Relaxed point defects in Zr5Ti7O24 (Pc)

Each is one defect in a periodic cell, named by the atoms that it adds and removes. Nearby atoms may have rearranged, and its site needn't be the most stable one. Unless it was free, the lattice is the bulk crystal's, which may come from another functional.

F in place of one O atom (FO191Ti56Zr40, charge +1), loosely relaxed in r2SCAN:
288
Lattice="-10.7013 0 -10.0124 10.7052 0 -10.045 0.0019 -14.3918 -10.0287" pbc="T T T"
O -0.53 -14.319 -28.363
O -0.674 -11.953 -26.515
O -1.721 -14.062 -26.011
O 3.617 -14.052 -26.025
Ti -0.103 -8.298 -25.683
Ti -0.091 -13.185 -25.113
O 1.14 -11.946 -24.471
O -0.674 -9.541 -24.277
O -1.46 -12.053 -24.014
O 3.883 -12.055 -24.038
O 2.105 -9.65 -23.805
O 4.826 -14.357 -23.559
O -0.521 -14.358 -23.542
O -5.869 -14.349 -23.529
Ti -2.029 -8.38 -23.204
Ti 0.667 -6.067 -23.203
Zr 0.369 -10.785 -22.895
Ti -2.088 -13.194 -22.551
Ti 3.27 -13.196 -22.565
O -0.359 -7.388 -22.382
O 2.326 -7.053 -22.375
O -3.311 -11.977 -21.886
O 2.043 -11.979 -21.902
O -1.435 -9.532 -21.759
O 3.92 -9.533 -21.776
O 1.257 -4.885 -21.772
O -6.046 -12.018 -21.557
O -0.693 -12.036 -21.563
O 4.66 -12.038 -21.577
O -4.183 -9.611 -21.306
O 1.159 -9.621 -21.317
O -1.487 -4.814 -21.274
O -7.089 -14.285 -20.962
O 3.607 -14.277 -20.962
O 8.958 -14.289 -20.962
O -1.746 -14.276 -20.95
Ti -0.059 -8.364 -20.71
Ti 5.291 -8.362 -20.726
Ti -5.393 -8.341 -20.71
Ti 2.601 -6.051 -20.709
Ti -2.749 -6.046 -20.694
Zr 0.206 -3.623 -20.383
Zr -2.501 -10.728 -20.334
Zr 2.855 -10.726 -20.349
Zr 5.379 -13.251 -20.051
Zr 0.026 -13.253 -20.041
Zr -5.334 -13.245 -20.035
O -1.704 -7.338 -19.863
O 3.649 -7.338 -19.879
O -4.393 -7.024 -19.861
O 0.956 -7.03 -19.875
O -4.16 -11.779 -19.382
O 1.209 -11.786 -19.393
O 6.561 -11.786 -19.402
O -1.544 -2.449 -19.435
O -6.029 -9.526 -19.278
O -0.678 -9.517 -19.264
O 4.672 -9.517 -19.278
O -3.348 -4.846 -19.26
O 2.002 -4.843 -19.273
O -6.866 -12.021 -19.04
O -1.45 -12.005 -18.997
O 3.905 -12.002 -19.006
O 9.263 -12.018 -19.014
O 1.212 -2.326 -19.019
O -3.262 -9.525 -18.782
O 2.088 -9.527 -18.796
O 7.448 -9.53 -18.8
O -0.578 -4.751 -18.781
O 4.775 -4.75 -18.792
O -8.582 -14.385 -18.549
O -5.873 -14.29 -18.334
O -0.509 -14.299 -18.338
O 4.84 -14.297 -18.349
Ti -7.382 -8.338 -18.202
Ti -2.008 -8.315 -18.194
Ti 3.341 -8.316 -18.212
Ti -4.706 -6.015 -18.192
Ti 0.647 -6.017 -18.211
Ti 5.999 -6.013 -18.223
Zr -2.311 -3.619 -17.866
Zr 3.046 -3.613 -17.886
Zr -4.958 -10.684 -17.82
Zr 0.389 -10.698 -17.831
Zr 5.736 -10.696 -17.841
Zr -10.362 -10.63 -17.714
Ti -7.478 -13.17 -17.618
Ti -2.118 -13.174 -17.614
Ti 3.232 -13.171 -17.625
Ti 8.567 -13.173 -17.626
Ti 0.597 -1.212 -17.535
O -5.712 -7.352 -17.362
O -0.352 -7.339 -17.352
O 4.998 -7.338 -17.37
O -3.037 -7.004 -17.363
O 2.316 -7 -17.378
O 7.666 -7.006 -17.381
O -8.667 -11.869 -16.97
O -3.281 -11.888 -16.925
O 2.07 -11.893 -16.928
O 7.416 -11.889 -16.94
O -0.631 -2.419 -16.877
O 4.715 -2.41 -16.888
O -6.777 -9.507 -16.754
O -1.421 -9.503 -16.75
O 3.932 -9.502 -16.768
O 9.307 -9.519 -16.781
O 1.239 -4.859 -16.755
O 6.588 -4.865 -16.762
O -4.111 -4.862 -16.745
O 1.988 -2.346 -16.564
O -6.03 -11.951 -16.507
O -0.66 -11.955 -16.493
O 4.688 -11.951 -16.502
O -3.374 -2.356 -16.547
O -4.168 -9.572 -16.251
O 1.188 -9.578 -16.259
O 6.543 -9.572 -16.275
O -6.868 -4.777 -16.29
O -1.518 -4.777 -16.293
O 3.831 -4.769 -16.304
O -9.524 -9.548 -16.229
O -1.72 -14.063 -15.981
O 3.635 -14.063 -15.994
O -4.425 -0.115 -15.93
O 0.926 -0.117 -15.944
Ti -5.441 -8.334 -15.684
Ti -0.076 -8.345 -15.685
Ti 5.276 -8.338 -15.706
Ti -8.087 -6.03 -15.691
Ti -2.738 -6.037 -15.691
Ti 2.605 -6.023 -15.712
Ti 7.955 -6.021 -15.714
Zr -7.826 -10.784 -15.365
Zr -2.473 -10.771 -15.369
Zr 2.883 -10.77 -15.376
Zr 8.225 -10.781 -15.374
Zr -5.17 -3.666 -15.318
Zr 0.175 -3.672 -15.321
Zr 5.529 -3.66 -15.339
Ti -5.448 -13.17 -15.095
Ti -0.083 -13.176 -15.101
Ti 5.259 -13.171 -15.102
Zr -2.651 -1.145 -15.022
Zr 2.706 -1.138 -15.029
O -7.077 -7.364 -14.85
O 3.629 -7.357 -14.874
O 8.975 -7.361 -14.869
O -4.385 -7.053 -14.854
O 0.971 -7.055 -14.853
O 6.322 -7.049 -14.868
O -1.722 -7.367 -14.848
O -9.732 -7.046 -14.831
O 1.141 -11.952 -14.409
O -4.221 -11.947 -14.419
O 6.494 -11.943 -14.435
O -6.815 -2.609 -14.368
O -1.469 -2.612 -14.376
O 3.882 -2.608 -14.386
O -6.026 -9.547 -14.25
O 4.683 -9.54 -14.271
O 1.989 -4.874 -14.257
O 7.349 -4.87 -14.266
O -0.664 -9.547 -14.243
O -8.705 -4.878 -14.24
O -3.355 -4.877 -14.248
O -1.465 -12.054 -13.99
O 3.888 -12.051 -13.998
O -4.122 -2.39 -13.977
O 1.23 -2.389 -13.993
O 6.578 -2.387 -13.996
O -3.249 -9.645 -13.759
O 2.105 -9.641 -13.762
O 7.449 -9.641 -13.779
O -5.935 -4.867 -13.767
O -0.592 -4.871 -13.772
O 4.764 -4.863 -13.786
O 10.115 -4.864 -13.793
O -0.521 -14.356 -13.513
O -3.182 -0.097 -13.32
O 2.167 -0.095 -13.33
Ti -7.381 -8.383 -13.185
Ti -2.022 -8.385 -13.185
Ti 3.327 -8.357 -13.229
Ti -4.682 -6.079 -13.183
Ti 0.661 -6.079 -13.186
Ti 6.02 -6.07 -13.201
Zr -4.987 -10.777 -12.856
Zr 0.371 -10.785 -12.86
Zr 5.727 -10.771 -12.877
Zr -7.633 -3.699 -12.81
Zr -2.291 -3.696 -12.81
Zr 3.063 -3.697 -12.824
Zr 8.417 -3.694 -12.833
Ti -2.093 -13.185 -12.552
Ti -4.792 -1.217 -12.592
Ti 0.56 -1.224 -12.604
Ti 5.902 -1.219 -12.617
Ti 3.264 -13.202 -12.542
O -5.708 -7.393 -12.353
O 4.992 -7.38 -12.367
O -0.351 -7.401 -12.345
O -3.025 -7.058 -12.336
O 2.325 -7.055 -12.349
O 7.673 -7.053 -12.349
O -3.305 -11.981 -11.858
O -5.952 -2.503 -11.907
O -0.604 -2.505 -11.917
O 4.745 -2.502 -11.925
O 10.103 -2.501 -11.931
O 2.051 -11.984 -11.824
O 3.944 -9.521 -11.767
O 6.608 -4.889 -11.754
O -1.423 -9.544 -11.727
O -4.093 -4.893 -11.736
O 1.251 -4.896 -11.742
O -0.686 -12.051 -11.524
O -8.682 -2.435 -11.478
O -3.339 -2.435 -11.476
O 2.012 -2.44 -11.49
O 7.36 -2.441 -11.496
O -4.192 -9.622 -11.275
O 1.176 -9.639 -11.27
O 3.86 -4.82 -11.253
O -6.841 -4.816 -11.237
O -1.492 -4.821 -11.242
O -9.744 -0.329 -10.982
O -4.395 -0.321 -10.963
O 0.956 -0.329 -10.975
O 6.308 -0.325 -10.989
Ti -0.055 -8.372 -10.679
Ti -2.754 -6.054 -10.67
Ti 2.598 -6.053 -10.682
Zr 2.939 -10.678 -10.396
Zr -5.143 -3.621 -10.353
Zr 0.202 -3.622 -10.357
Zr 5.548 -3.629 -10.369
Zr -2.501 -10.731 -10.304
Ti 7.905 -1.253 -10.082
Ti -8.112 -1.223 -10.082
Ti -2.766 -1.218 -10.074
Ti 2.586 -1.222 -10.089
Zr -0.077 -13.363 -10.042
O 3.638 -7.357 -9.857
O -1.7 -7.353 -9.838
O -4.395 -7.034 -9.838
O 0.96 -7.049 -9.838
F 1.153 -11.795 -9.386
O 3.811 -2.45 -9.417
O -6.89 -2.438 -9.398
O -1.538 -2.447 -9.407
O -0.666 -9.533 -9.223
O -3.347 -4.851 -9.233
O 2.002 -4.856 -9.242
O -4.141 -2.338 -8.973
O 1.212 -2.342 -8.984
O 6.554 -2.336 -8.994
O 2.097 -9.598 -8.777
O -0.579 -4.757 -8.754
O 4.771 -4.756 -8.762
O -3.204 -0.037 -8.489
O 2.151 -0.039 -8.502
O 7.491 -0.035 -8.511
Ti -2.017 -8.307 -8.174
Ti 0.646 -6.016 -8.182
Zr 3.04 -3.614 -7.858
Zr -2.314 -3.609 -7.849
Ti -4.769 -1.195 -7.514
Ti 0.59 -1.2 -7.521
Ti 5.933 -1.192 -7.52
O -0.362 -7.338 -7.317
O 2.31 -7.022 -7.347
O -0.638 -2.415 -6.851
O 4.711 -2.411 -6.856
O 1.237 -4.872 -6.726
O -3.379 -2.358 -6.518
O 1.977 -2.364 -6.528
O -1.523 -4.772 -6.267
O -4.432 -0.115 -5.907
O 0.93 -0.119 -5.914
Zr 0.175 -3.67 -5.308
Zr -2.655 -1.145 -4.999
Zr 2.707 -1.148 -5.015
O -1.467 -2.604 -4.347
O 1.23 -2.396 -3.971
O -3.184 -0.095 -3.292
O 2.17 -0.097 -3.311
Ti 0.557 -1.237 -2.605

F in place of one O atom (FO95Ti28Zr20, charge +1), loosely relaxed in HSE06:
144
Lattice="-10.7032 0 0.0163 -5.3497 0 -10.0206 0 -14.3918 0" pbc="T T T"
Zr -10.7 -13.242 -10.006
O -12.421 -7.356 -9.816
O -7.058 -7.347 -9.816
O -15.101 -7.046 -9.802
O -9.748 -7.026 -9.816
F -14.921 -11.802 -9.363
O -6.915 -2.45 -9.402
O -12.259 -2.448 -9.393
O -9.523 -11.774 -9.346
O -11.366 -9.517 -9.219
O -6.005 -9.523 -9.2
O -14.041 -4.86 -9.2
O -8.69 -4.855 -9.208
O -12.229 -12.038 -9.02
O -6.812 -12.031 -8.98
O -14.856 -2.32 -8.984
O -9.513 -2.319 -8.993
O -13.935 -9.599 -8.744
O -8.591 -9.53 -8.736
O -11.265 -4.752 -8.732
O -5.907 -4.75 -8.743
O -13.897 -0.014 -8.492
O -8.537 -0.04 -8.477
O -11.201 -14.283 -8.293
O -5.858 -14.309 -8.299
Ti -7.361 -8.305 -8.154
Ti -4.699 -6.009 -8.158
Ti -12.73 -8.341 -8.147
Ti -10.06 -6.017 -8.147
Zr -10.299 -10.681 -7.773
Zr -13.005 -3.616 -7.832
Zr -7.655 -3.62 -7.837
Zr -5.009 -10.633 -7.689
Ti -12.824 -13.179 -7.583
Ti -7.481 -13.177 -7.57
Ti -10.12 -1.193 -7.504
Ti -4.76 -1.217 -7.51
O -11.048 -7.349 -7.307
O -5.699 -7.336 -7.303
O -13.728 -7.021 -7.309
O -8.377 -7.005 -7.317
O -13.999 -11.868 -6.936
O -8.62 -11.885 -6.883
O -11.315 -2.42 -6.84
O -5.959 -2.431 -6.847
O -12.123 -9.499 -6.698
O -6.746 -9.514 -6.717
O -9.472 -4.874 -6.689
O -4.116 -4.877 -6.697
O -11.368 -11.957 -6.478
O -6.016 -11.962 -6.463
O -14.056 -2.342 -6.533
O -8.707 -2.342 -6.544
O -9.522 -9.573 -6.203
O -4.176 -9.556 -6.209
O -12.234 -4.773 -6.244
O -6.886 -4.772 -6.249
O -12.438 -14.056 -5.941
O -7.075 -14.067 -5.946
O -9.786 -0.117 -5.899
O -4.434 -0.123 -5.907
Ti -10.779 -8.336 -5.628
Ti -5.441 -8.299 -5.62
Ti -13.433 -6.034 -5.64
Ti -8.101 -6.015 -5.649
Zr -13.173 -10.785 -5.342
Zr -7.821 -10.779 -5.319
Zr -10.538 -3.668 -5.278
Zr -5.176 -3.671 -5.276
Ti -10.795 -13.167 -5.068
Ti -5.444 -13.185 -5.056
Zr -8.014 -1.153 -5.003
Zr -13.367 -1.146 -4.991
O -12.434 -7.366 -4.796
O -7.083 -7.362 -4.816
O -9.744 -7.052 -4.796
O -4.387 -7.048 -4.802
O -9.585 -11.94 -4.374
O -4.226 -11.943 -4.409
O -12.183 -2.609 -4.336
O -6.833 -2.614 -4.344
O -11.355 -9.534 -4.184
O -6.011 -9.529 -4.206
O -8.702 -4.882 -4.193
O -3.343 -4.883 -4.202
O -12.183 -12.064 -3.975
O -6.828 -12.065 -3.967
O -9.49 -2.374 -3.973
O -4.134 -2.372 -3.97
O -3.222 -9.655 -3.737
O -8.578 -9.644 -3.709
O -11.276 -4.86 -3.719
O -5.919 -4.863 -3.725
O -11.196 -14.343 -3.468
O -5.842 -14.343 -3.467
O -8.507 -0.099 -3.291
O -3.157 -0.097 -3.296
Ti -7.378 -8.36 -3.158
Ti -2.021 -8.389 -3.144
Ti -10.043 -6.074 -3.125
Ti -4.676 -6.065 -3.126
Zr -10.328 -10.775 -2.812
Zr -4.965 -10.774 -2.839
Zr -7.63 -3.695 -2.774
Zr -2.278 -3.691 -2.79
Ti -10.14 -1.224 -2.584
Ti -4.788 -1.219 -2.563
Ti -7.438 -13.197 -2.496
Ti -2.094 -13.177 -2.536
O -11.041 -7.398 -2.29
O -5.695 -7.382 -2.307
O -8.366 -7.053 -2.291
O -3.01 -7.057 -2.292
O -11.282 -2.501 -1.875
O -5.933 -2.508 -1.881
O -8.625 -11.967 -1.788
O -3.282 -11.966 -1.84
O -6.761 -9.512 -1.701
O -1.428 -9.533 -1.682
O -9.45 -4.901 -1.681
O -4.093 -4.897 -1.688
O -11.374 -12.062 -1.511
O -6.027 -12.028 -1.523
O -8.671 -2.424 -1.464
O -3.329 -2.425 -1.467
O -9.538 -9.639 -1.215
O -4.195 -9.616 -1.245
O -6.854 -4.814 -1.198
O -1.501 -4.807 -1.21
O -7.1 -14.28 -0.898
O -1.761 -14.283 -0.896
O -9.745 -0.322 -0.948
O -4.399 -0.315 -0.943
Ti -10.753 -8.369 -0.622
Ti -5.388 -8.348 -0.637
Ti -8.097 -6.055 -0.618
Ti -2.739 -6.046 -0.629
Zr -7.763 -10.675 -0.342
Zr -2.51 -10.726 -0.27
Zr -10.494 -3.622 -0.317
Zr -5.153 -3.629 -0.32
Ti -8.114 -1.226 -0.058
Zr -0.11 -13.366 -0.032
Ti -2.802 -1.252 -0.044

F in place of one O atom (FO95Ti28Zr20, atomic moments summing to 0.9 μB), loosely relaxed in HSE06:
144
Lattice="-10.7032 0 0.0163 -5.3497 0 -10.0206 0 -14.3918 0" pbc="T T T"
Zr -5.416 -13.382 -10.004
O -12.41 -7.348 -9.821
O -7.059 -7.347 -9.817
O -15.099 -7.05 -9.806
O -9.742 -7.024 -9.817
F -14.911 -11.787 -9.359
O -12.27 -2.458 -9.399
O -6.914 -2.453 -9.415
O -9.518 -11.778 -9.344
O -11.353 -9.495 -9.217
O -6.008 -9.523 -9.2
O -14.029 -4.881 -9.2
O -8.682 -4.857 -9.206
O -12.189 -11.986 -9.034
O -6.809 -12.042 -8.972
O -14.861 -2.379 -8.98
O -9.509 -2.326 -8.999
O -13.926 -9.572 -8.756
O -5.902 -4.758 -8.752
O -8.588 -9.533 -8.732
O -11.26 -4.754 -8.734
O -14.025 -0.08 -8.567
O -8.558 -0.042 -8.474
O -11.218 -14.345 -8.343
O -5.914 -14.33 -8.282
Ti -7.36 -8.308 -8.154
Ti -4.695 -6.01 -8.165
Ti -12.723 -8.331 -8.148
Ti -10.055 -6.019 -8.149
Zr -10.309 -10.682 -7.774
Zr -13.009 -3.62 -7.84
Zr -7.638 -3.613 -7.842
Zr -4.989 -10.621 -7.658
Ti -12.79 -13.162 -7.572
Ti -7.496 -13.18 -7.574
Ti -10.135 -1.189 -7.522
Ti -4.729 -1.199 -7.539
O -11.044 -7.339 -7.305
O -5.701 -7.329 -7.305
O -13.725 -7.012 -7.311
O -8.375 -7.006 -7.318
O -8.641 -11.887 -6.885
O -14.069 -11.767 -6.92
O -5.963 -2.432 -6.859
O -11.322 -2.435 -6.85
O -12.125 -9.484 -6.697
O -6.753 -9.5 -6.704
O -9.477 -4.885 -6.683
O -4.119 -4.875 -6.7
O -8.716 -2.362 -6.546
O -14.063 -2.343 -6.531
O -11.38 -11.92 -6.436
O -6.05 -11.944 -6.443
O -6.888 -4.773 -6.252
O -9.527 -9.574 -6.205
O -4.177 -9.502 -6.195
O -12.238 -4.774 -6.246
O -12.403 -14.085 -5.896
O -7.08 -14.059 -5.941
O -9.783 -0.117 -5.91
O -4.428 -0.109 -5.922
Ti -10.781 -8.341 -5.623
Ti -5.451 -8.278 -5.615
Ti -13.435 -6.034 -5.641
Ti -8.105 -6.01 -5.65
Zr -13.194 -10.801 -5.366
Zr -7.83 -10.788 -5.324
Zr -10.545 -3.667 -5.294
Zr -5.184 -3.654 -5.298
Ti -10.801 -13.174 -5.066
Ti -5.447 -13.181 -5.06
Zr -8.018 -1.158 -5.025
Zr -13.371 -1.14 -4.987
O -12.436 -7.364 -4.797
O -7.088 -7.355 -4.81
O -9.745 -7.05 -4.798
O -4.391 -7.028 -4.803
O -9.577 -11.945 -4.367
O -4.228 -11.948 -4.397
O -12.185 -2.609 -4.34
O -6.836 -2.609 -4.344
O -11.329 -9.512 -4.162
O -6.002 -9.519 -4.197
O -8.694 -4.886 -4.188
O -3.334 -4.882 -4.199
O -12.171 -12.053 -3.953
O -6.828 -12.065 -3.969
O -9.487 -2.382 -3.983
O -4.142 -2.375 -3.968
O -3.214 -9.655 -3.733
O -8.568 -9.648 -3.71
O -11.271 -4.86 -3.725
O -5.912 -4.852 -3.733
O -11.18 -14.336 -3.451
O -5.827 -14.335 -3.469
O -8.494 -0.112 -3.302
O -3.141 -0.101 -3.28
Ti -7.375 -8.367 -3.159
Ti -2.018 -8.397 -3.147
Ti -10.045 -6.08 -3.129
Ti -4.678 -6.051 -3.129
Zr -10.322 -10.79 -2.807
Zr -4.951 -10.766 -2.84
Zr -7.633 -3.688 -2.77
Zr -2.276 -3.692 -2.792
Ti -10.136 -1.235 -2.592
Ti -4.782 -1.215 -2.562
Ti -7.437 -13.202 -2.502
Ti -2.066 -13.18 -2.515
O -11.043 -7.393 -2.283
O -5.693 -7.375 -2.309
O -8.367 -7.06 -2.294
O -3.009 -7.055 -2.293
O -11.291 -2.506 -1.886
O -5.936 -2.501 -1.88
O -8.609 -11.967 -1.785
O -3.26 -11.964 -1.832
O -6.751 -9.509 -1.697
O -1.428 -9.539 -1.677
O -9.451 -4.911 -1.683
O -4.095 -4.893 -1.685
O -11.348 -12.081 -1.489
O -6.009 -12.034 -1.541
O -8.695 -2.438 -1.465
O -3.33 -2.422 -1.472
O -9.54 -9.637 -1.221
O -4.187 -9.615 -1.241
O -6.857 -4.815 -1.206
O -1.503 -4.81 -1.218
O -9.75 -0.331 -0.973
O -7.102 -14.274 -0.904
O -1.742 -14.286 -0.871
O -4.392 -0.311 -0.944
Ti -10.751 -8.379 -0.62
Ti -5.378 -8.341 -0.644
Ti -8.096 -6.062 -0.625
Ti -2.736 -6.049 -0.633
Zr -7.759 -10.667 -0.336
Zr -2.496 -10.732 -0.258
Zr -10.493 -3.628 -0.333
Zr -5.161 -3.627 -0.32
Zr -5.354 -13.24 0.009
Ti -8.127 -1.205 -0.034
Ti -2.799 -1.247 -0.048

As in place of one Ti atom (AsO96Ti27Zr20, charge +1), relaxed in r2SCAN:
144
Lattice="-10.7032 0 0.0163 -5.3497 0 -10.0206 0 -14.3918 0" pbc="T T T"
Zr -10.678 -13.25 -10.007
Zr -16 -13.226 -9.984
O -7.059 -7.34 -9.825
O -15.106 -7.025 -9.842
O -9.754 -7.022 -9.837
O -12.436 -7.348 -9.716
O -6.879 -2.452 -9.4
O -12.234 -2.447 -9.39
O -9.488 -11.791 -9.348
O -14.839 -11.723 -9.332
O -6.017 -9.514 -9.223
O -8.696 -4.855 -9.221
O -14.043 -4.848 -9.222
O -11.392 -9.424 -9.129
O -6.792 -12.003 -8.957
O -14.832 -2.337 -8.954
O -9.484 -2.342 -8.962
O -12.13 -11.966 -8.936
O -8.603 -9.543 -8.744
O -13.88 -9.428 -8.744
O -11.273 -4.753 -8.741
O -5.918 -4.765 -8.748
O -13.896 -0.019 -8.481
O -8.537 -0.046 -8.478
O -11.201 -14.276 -8.292
O -5.845 -14.285 -8.304
As -12.619 -8.317 -8.155
Ti -7.365 -8.323 -8.163
Ti -10.039 -5.996 -8.184
Ti -4.703 -6.042 -8.2
Zr -10.295 -10.734 -7.782
Zr -4.961 -10.676 -7.766
Zr -13.006 -3.619 -7.83
Zr -7.657 -3.604 -7.838
Ti -12.822 -13.155 -7.57
Ti -7.463 -13.178 -7.582
Ti -10.115 -1.191 -7.501
Ti -4.76 -1.192 -7.515
O -11.132 -7.395 -7.397
O -13.678 -7.109 -7.368
O -5.707 -7.342 -7.313
O -8.422 -7.025 -7.325
O -13.994 -11.884 -6.878
O -8.632 -11.897 -6.884
O -5.984 -2.416 -6.854
O -11.343 -2.41 -6.836
O -6.777 -9.504 -6.71
O -12.189 -9.434 -6.745
O -9.467 -4.868 -6.715
O -4.087 -4.93 -6.729
O -6.014 -11.945 -6.452
O -14.091 -2.392 -6.489
O -8.731 -2.364 -6.504
O -11.387 -11.91 -6.421
O -12.211 -4.789 -6.254
O -6.867 -4.776 -6.266
O -9.539 -9.59 -6.218
O -4.174 -9.579 -6.205
O -12.425 -14.053 -5.941
O -7.064 -14.062 -5.943
O -9.779 -0.116 -5.891
O -4.419 -0.124 -5.902
Ti -13.427 -6.052 -5.66
Ti -8.085 -6.033 -5.666
Ti -10.781 -8.354 -5.627
Ti -5.438 -8.336 -5.641
Zr -13.201 -10.779 -5.308
Zr -7.823 -10.779 -5.325
Zr -10.521 -3.658 -5.286
Zr -5.159 -3.666 -5.315
Ti -5.438 -13.176 -5.06
Ti -10.8 -13.17 -5.042
Zr -13.349 -1.149 -4.99
Zr -8.001 -1.147 -4.992
O -12.42 -7.363 -4.809
O -7.079 -7.36 -4.812
O -4.375 -7.062 -4.818
O -9.75 -7.049 -4.836
O -9.561 -11.95 -4.377
O -4.205 -11.943 -4.39
O -6.807 -2.608 -4.353
O -12.161 -2.605 -4.335
O -11.391 -9.557 -4.237
O -6.026 -9.539 -4.197
O -8.699 -4.886 -4.214
O -3.335 -4.891 -4.229
O -12.166 -12.048 -3.927
O -6.804 -12.046 -3.942
O -9.461 -2.4 -3.934
O -4.112 -2.406 -3.948
O -5.925 -4.859 -3.75
O -8.612 -9.638 -3.727
O -3.262 -9.643 -3.713
O -11.283 -4.86 -3.729
O -11.213 -14.347 -3.461
O -5.859 -14.344 -3.465
O -8.525 -0.104 -3.283
O -3.168 -0.11 -3.295
Ti -7.39 -8.377 -3.15
Ti -2.035 -8.374 -3.156
Ti -4.676 -6.06 -3.161
Ti -10.04 -6.072 -3.144
Zr -10.346 -10.792 -2.822
Zr -4.991 -10.789 -2.827
Zr -7.633 -3.69 -2.789
Zr -2.285 -3.688 -2.791
Ti -10.145 -1.222 -2.554
Ti -4.784 -1.226 -2.572
Ti -7.441 -13.205 -2.491
Ti -2.088 -13.203 -2.487
O -11.062 -7.397 -2.324
O -5.723 -7.364 -2.299
O -8.385 -7.055 -2.291
O -3.035 -7.06 -2.302
O -11.307 -2.503 -1.87
O -5.956 -2.502 -1.883
O -8.68 -11.994 -1.814
O -3.322 -11.985 -1.827
O -6.802 -9.504 -1.67
O -1.443 -9.528 -1.707
O -9.447 -4.896 -1.695
O -4.092 -4.887 -1.712
O -11.407 -12.024 -1.474
O -6.078 -12.004 -1.473
O -8.689 -2.442 -1.438
O -3.339 -2.441 -1.444
O -9.553 -9.633 -1.243
O -4.22 -9.627 -1.217
O -6.845 -4.825 -1.21
O -1.49 -4.814 -1.218
O -7.095 -14.271 -0.882
O -1.735 -14.27 -0.88
O -9.747 -0.326 -0.924
O -4.388 -0.327 -0.938
Ti -5.405 -8.336 -0.674
Ti -10.763 -8.373 -0.645
Ti -2.742 -6.05 -0.646
Ti -8.114 -6.043 -0.634
Zr -7.848 -10.733 -0.29
Zr -2.487 -10.739 -0.28
Zr -10.498 -3.617 -0.31
Zr -5.144 -3.608 -0.329
Ti -8.115 -1.226 -0.043
Ti -2.756 -1.22 -0.049
